Relaxed structures: Pm-3m LaCd(110) on P21/m Bi2In4S9(001)

2 cells of LaCd(110) on 1 of Bi2In4S9(001), with [001] along [010]; the film is strained by +0.7% and +0.5% in the plane and −0.5% along its normal. The learned potential PET-MAD placed the film on the substrate, for up to three pairs of terminations. DFT then relaxed up to 6 Å on each side of the interface, with the rest of the substrate held and the rest of the film rigid, and the same atoms of each slab alone.

The interface (8 Bi, 10 Cd, 16 In, 10 La and 36 S atoms), relaxed in r2SCAN+rVV10:
80
Lattice="3.9248 0 0 0 11.127 0 0 0 60.48" pbc="T T F"
S 2.253 0.038 7.88
In 1.527 2.415 8.326
S 3.44 3.932 8.302
In 0.333 10.594 9.529
S 0.827 8.088 9.638
S 0.979 1.736 10.671
In 3.086 3.481 11.147
Bi 2.799 7.756 11.481
S 2.897 10.298 11.713
S 1.104 5.033 11.838
S 2.944 2.372 13.455
S 0.981 8.262 13.797
Bi 0.981 10.908 13.972
In 0.981 3.938 14.277
S 2.944 5.41 15.301
In 2.944 7.962 15.689
S 2.944 10.596 15.773
S 0.981 2.639 16.626
S 0.981 7.976 17.296
In 2.944 3.929 17.415
Bi 0.981 10.96 19.169
S 2.944 1.674 19.514
S 2.944 5.205 19.499
In 0.981 6.854 19.542
S 2.944 8.853 19.891
S 0.981 10.969 21.757
In 2.944 1.841 22.107
S 0.981 3.49 22.149
S 0.981 7.021 22.134
Bi 2.944 8.863 22.48
In 0.981 4.766 24.234
S 2.944 0.719 24.353
S 2.944 6.057 25.023
S 0.981 9.226 25.876
In 0.981 0.733 25.96
S 0.981 3.285 26.347
In 2.944 4.758 27.372
Bi 2.944 8.914 27.677
S 2.944 0.433 27.852
S 0.981 6.323 28.194
S 2.944 3.588 29.653
S 0.981 9.478 29.995
Bi 0.981 0.997 30.17
In 0.981 5.153 30.476
S 2.944 6.626 31.5
In 2.944 9.178 31.888
S 2.944 0.685 31.971
S 0.981 3.854 32.824
S 0.981 9.192 33.494
In 2.944 5.145 33.613
Bi 1.175 0.766 34.697
S 3.247 6.332 35.734
S 1.947 3.071 35.902
In 1.27 8.258 36.066
S 3.077 10.763 36.076
In 3.905 4.081 37.287
S 2.279 8.966 39.245
Bi 0.354 10.921 39.264
S 2.278 1.817 39.82
S 2.259 5.814 40.161
La 0.303 3.725 40.568
La 0.317 7.885 41.064
Cd 2.257 0.063 41.971
Cd 2.267 5.49 42.681
Cd 2.274 2.417 43.887
Cd 2.272 7.887 44.394
La 0.309 10.749 44.591
La 0.307 4.922 44.966
La 0.299 2.528 47.444
Cd 2.261 5.31 47.444
La 0.299 8.092 47.444
Cd 2.261 10.873 47.444
La 0.297 5.308 50.116
La 0.297 10.871 50.116
Cd 2.264 2.531 50.283
Cd 2.264 8.094 50.283
Cd 2.264 5.309 52.781
Cd 2.264 10.873 52.781
La 0.297 2.524 52.917
La 0.297 8.088 52.917

The strained slab of Pm-3m LaCd(110) alone (10 Cd and 10 La atoms), relaxed in r2SCAN+rVV10:
20
Lattice="3.9248 0 0 0 11.127 0 0 0 24" pbc="T T F"
La 3.837 2.285 6.61
Cd 1.874 5.067 6.562
La 3.836 7.849 6.61
Cd 1.874 10.631 6.562
Cd 1.874 2.289 9.248
La 3.837 5.071 9.223
Cd 1.874 7.853 9.248
La 3.837 10.634 9.223
La 3.837 2.289 12.003
Cd 1.874 5.071 12.003
La 3.837 7.853 12.003
Cd 1.874 10.634 12.003
La 3.835 5.069 14.675
La 3.835 10.633 14.675
Cd 1.877 2.292 14.841
Cd 1.877 7.855 14.841
Cd 1.877 5.07 17.339
Cd 1.877 10.634 17.339
La 3.835 2.285 17.476
La 3.835 7.849 17.476

The interface (8 Bi, 10 Cd, 16 In, 10 La and 36 S atoms), relaxed in r2SCAN+rVV10:
80
Lattice="3.9248 0 0 0 11.127 0 0 0 57.6" pbc="T T F"
S 2.934 2.212 6.896
S 0.987 8.761 7.411
In 0.974 3.622 7.778
S 2.939 5.414 8.194
Bi 0.988 0.069 8.311
In 2.947 7.975 9.011
S 2.95 10.498 9.97
S 0.979 2.996 10.254
In 2.941 4.548 10.639
S 0.984 7.207 10.56
Bi 0.981 10.96 12.685
S 2.944 1.674 13.03
S 2.944 5.205 13.015
In 0.981 6.854 13.058
S 2.944 8.853 13.407
S 0.981 10.969 15.273
In 2.944 1.841 15.623
S 0.981 3.49 15.665
S 0.981 7.021 15.65
Bi 2.944 8.863 15.996
In 0.981 4.766 17.75
S 2.944 0.719 17.869
S 2.944 6.057 18.539
S 0.981 9.226 19.392
In 0.981 0.733 19.476
S 0.981 3.285 19.863
In 2.944 4.758 20.887
Bi 2.944 8.914 21.193
S 2.944 0.433 21.368
S 0.981 6.323 21.71
S 2.944 3.588 23.169
S 0.981 9.478 23.511
Bi 0.981 0.997 23.686
In 0.981 5.153 23.991
S 2.944 6.626 25.016
In 2.944 9.178 25.404
S 2.944 0.685 25.487
S 0.981 3.854 26.34
S 0.981 9.192 27.01
In 2.944 5.145 27.129
Bi 0.981 1.049 28.883
S 2.944 2.89 29.229
S 2.944 6.421 29.214
In 0.981 8.07 29.256
S 2.944 10.069 29.606
S 0.981 1.058 31.472
In 2.944 3.057 31.822
S 0.981 8.237 31.849
S 0.981 4.706 31.864
Bi 2.944 10.078 32.194
In 0.986 4.857 34.34
S 2.944 2.919 34.529
S 0.983 11.066 34.784
S 2.949 6.354 35.032
Bi 2.945 9.458 35.555
In 0.985 1.901 36.313
S 0.985 8.17 37.426
S 0.986 4.151 37.548
In 2.949 6.195 37.56
S 2.947 1.109 38.233
La 2.948 9.443 39.032
La 2.948 3.744 39.631
Cd 0.988 6.646 40.101
Cd 0.986 0.96 40.173
Cd 0.987 9.386 41.989
Cd 0.988 3.795 42.508
La 2.95 0.992 42.722
La 2.95 6.654 42.662
Cd 0.987 1.042 45.327
La 2.95 3.824 45.327
Cd 0.987 6.606 45.327
La 2.95 9.387 45.327
La 2.948 1.04 47.998
La 2.948 6.604 47.998
Cd 0.99 3.826 48.165
Cd 0.99 9.39 48.165
Cd 0.991 1.041 50.663
Cd 0.991 6.605 50.663
La 2.948 3.82 50.799
La 2.948 9.383 50.799
